Relaxed structures: P-3m1 SrZn2P2(10-11) on Fm-3m BaO(100)

2 cells of SrZn2P2(10-11) on 4 of BaO(100), with [1-210] along [011]; the film is strained by −1.3% and −4.1% in the plane and +1.2% along its normal. The learned potential PET-MAD placed the film on the substrate, for up to three pairs of terminations. DFT then relaxed up to 6 Å on each side of the interface, with the rest of the substrate held and the rest of the film rigid, and the same atoms of each slab alone.

The interface (28 Ba, 28 O, 28 P, 14 Sr and 28 Zn atoms), relaxed in r2SCAN+rVV10:
126
Lattice="3.9007 0 0 0 15.6027 0 0 0 53.76" pbc="T T F"
Ba 3.9 -0.001 7.362
Ba 3.9 3.9 7.362
Ba 3.9 7.8 7.362
Ba 3.9 11.701 7.362
O 1.946 1.942 7.5
O 1.946 5.843 7.5
O 1.946 9.743 7.5
O 1.946 13.644 7.5
O 3.893 0.004 10.034
O 3.893 3.905 10.034
O 3.893 7.806 10.034
O 3.893 11.706 10.034
Ba 1.953 1.954 10.092
Ba 1.953 5.855 10.092
Ba 1.953 9.755 10.092
Ba 1.953 13.656 10.092
Ba 0 0 12.872
O 1.95 1.95 12.872
Ba 0 3.901 12.872
O 1.95 5.851 12.872
Ba 0 7.801 12.872
O 1.95 9.752 12.872
Ba 0 11.702 12.872
O 1.95 13.652 12.872
O 0 0 15.63
Ba 1.95 1.95 15.63
O 0 3.901 15.63
Ba 1.95 5.851 15.63
O 0 7.801 15.63
Ba 1.95 9.752 15.63
O 0 11.702 15.63
Ba 1.95 13.652 15.63
Ba 0 0 18.388
O 1.95 1.95 18.388
Ba 0 3.901 18.388
O 1.95 5.851 18.388
Ba 0 7.801 18.388
O 1.95 9.752 18.388
Ba 0 11.702 18.388
O 1.95 13.652 18.388
O 3.854 0.006 21.055
Ba 1.883 1.986 21.146
Ba 2.157 5.826 21.146
O 0.047 7.808 21.055
Ba 2.019 9.787 21.146
Ba 1.745 13.628 21.146
O 0.065 3.889 21.156
O 3.837 11.69 21.156
Ba 3.393 0.063 23.713
Ba 0.51 7.865 23.713
O 2.528 5.819 23.87
O 1.377 13.62 23.87
O 1.404 1.69 24.02
O 2.5 9.492 24.02
Ba 0.594 4.057 24.106
Ba 3.311 11.858 24.106
Zn 2.685 6.009 25.926
Zn 1.22 13.811 25.926
Sr 1.149 1.526 26.714
P 0.773 7.079 26.717
Sr 2.756 9.327 26.714
P 3.132 14.881 26.717
P 2.954 3.808 26.982
P 0.951 11.61 26.982
Zn 0.977 4.882 27.895
Zn 2.928 12.684 27.895
Zn 0.907 7.51 29.089
Zn 2.999 15.312 29.089
P 1.035 0.855 29.805
P 2.871 8.656 29.805
Sr 2.956 3.087 30.012
Sr 0.95 10.888 30.012
P 0.991 5.325 30.271
P 2.914 13.126 30.271
Zn 2.933 6.476 31.024
Zn 0.972 14.278 31.024
Zn 0.979 1.263 32.231
Zn 2.929 9.064 32.231
P 2.929 2.419 33.004
P 0.979 10.221 33.004
Sr 0.978 4.654 33.216
Sr 2.928 12.456 33.216
P 2.927 6.892 33.43
P 0.976 14.694 33.43
Zn 2.926 0.246 34.203
Zn 0.976 8.047 34.203
Zn 2.929 2.812 35.423
Zn 0.979 10.613 35.423
P 0.979 3.968 36.196
P 2.929 11.769 36.196
Sr 2.928 6.203 36.408
Sr 0.978 14.004 36.408
P 2.927 0.64 36.623
P 0.976 8.441 36.623
Zn 0.976 1.794 37.395
Zn 2.926 9.596 37.395
Zn 0.979 4.36 38.615
Zn 2.929 12.162 38.615
P 2.929 5.516 39.389
P 0.979 13.318 39.389
Sr 0.978 7.751 39.6
Sr 2.928 15.553 39.6
P 0.976 2.188 39.815
P 2.927 9.989 39.815
Zn 2.926 3.343 40.587
Zn 0.976 11.144 40.587
Zn 2.929 5.909 41.808
Zn 0.979 13.71 41.808
P 0.977 7.071 42.537
P 2.927 14.872 42.537
Sr 0.976 1.518 42.76
Sr 2.926 9.319 42.76
P 2.926 3.748 43.025
P 0.976 11.55 43.025
Zn 0.977 4.912 43.783
Zn 2.927 12.714 43.783
Zn 0.977 7.623 44.872
Zn 2.928 15.425 44.872
P 0.976 0.885 45.774
P 2.927 8.686 45.774
Sr 2.926 3.085 46.035
Sr 0.976 10.886 46.035
P 0.977 5.295 46.223
P 2.927 13.096 46.223
Zn 2.927 6.48 46.427
Zn 0.977 14.282 46.427

The strained slab of P-3m1 SrZn2P2(10-11) alone (28 P, 14 Sr and 28 Zn atoms), relaxed in r2SCAN+rVV10:
70
Lattice="3.9007 0 0 0 15.6027 0 0 0 33.6" pbc="T T F"
Zn 2.929 5.946 6.793
Zn 0.979 13.747 6.793
P 0.979 7.13 6.973
P 2.93 14.932 6.973
Sr 0.979 1.524 7.159
Sr 2.929 9.325 7.159
P 2.929 3.737 7.43
P 0.979 11.539 7.43
Zn 0.979 4.783 8.327
Zn 2.929 12.585 8.327
Zn 0.98 7.515 9.41
Zn 2.93 15.316 9.41
P 0.98 0.851 10.185
P 2.93 8.653 10.185
Sr 2.93 3.082 10.438
Sr 0.98 10.883 10.438
P 0.979 5.349 10.66
P 2.929 13.151 10.66
Zn 2.929 6.489 11.409
Zn 0.979 14.291 11.409
Zn 0.981 1.266 12.622
Zn 2.931 9.067 12.622
P 2.932 2.422 13.395
P 0.981 10.223 13.395
Sr 0.98 4.657 13.607
Sr 2.93 12.458 13.607
P 2.929 6.895 13.821
P 0.979 14.697 13.821
Zn 2.929 0.249 14.594
Zn 0.978 8.05 14.594
Zn 2.931 2.814 15.814
Zn 0.981 10.616 15.814
P 0.981 3.971 16.587
P 2.932 11.772 16.587
Sr 2.93 6.206 16.799
Sr 0.98 14.007 16.799
P 2.929 0.642 17.014
P 0.979 8.444 17.014
Zn 0.978 1.797 17.786
Zn 2.929 9.599 17.786
Zn 0.981 4.363 19.007
Zn 2.931 12.164 19.007
P 2.932 5.519 19.78
P 0.981 13.321 19.78
Sr 0.98 7.754 19.991
Sr 2.93 15.556 19.991
P 0.979 2.191 20.206
P 2.929 9.992 20.206
Zn 2.929 3.346 20.979
Zn 0.978 11.147 20.979
Zn 2.931 5.912 22.199
Zn 0.981 13.713 22.199
P 0.98 7.073 22.928
P 2.93 14.875 22.928
Sr 0.978 1.521 23.151
Sr 2.929 9.322 23.151
P 2.929 3.751 23.416
P 0.979 11.552 23.416
Zn 0.979 4.915 24.174
Zn 2.93 12.717 24.174
Zn 0.98 7.626 25.263
Zn 2.93 15.427 25.263
P 0.979 0.888 26.165
P 2.929 8.689 26.165
Sr 2.929 3.088 26.427
Sr 0.979 10.889 26.427
P 0.979 5.298 26.614
P 2.93 13.099 26.614
Zn 2.93 6.483 26.818
Zn 0.979 14.285 26.818
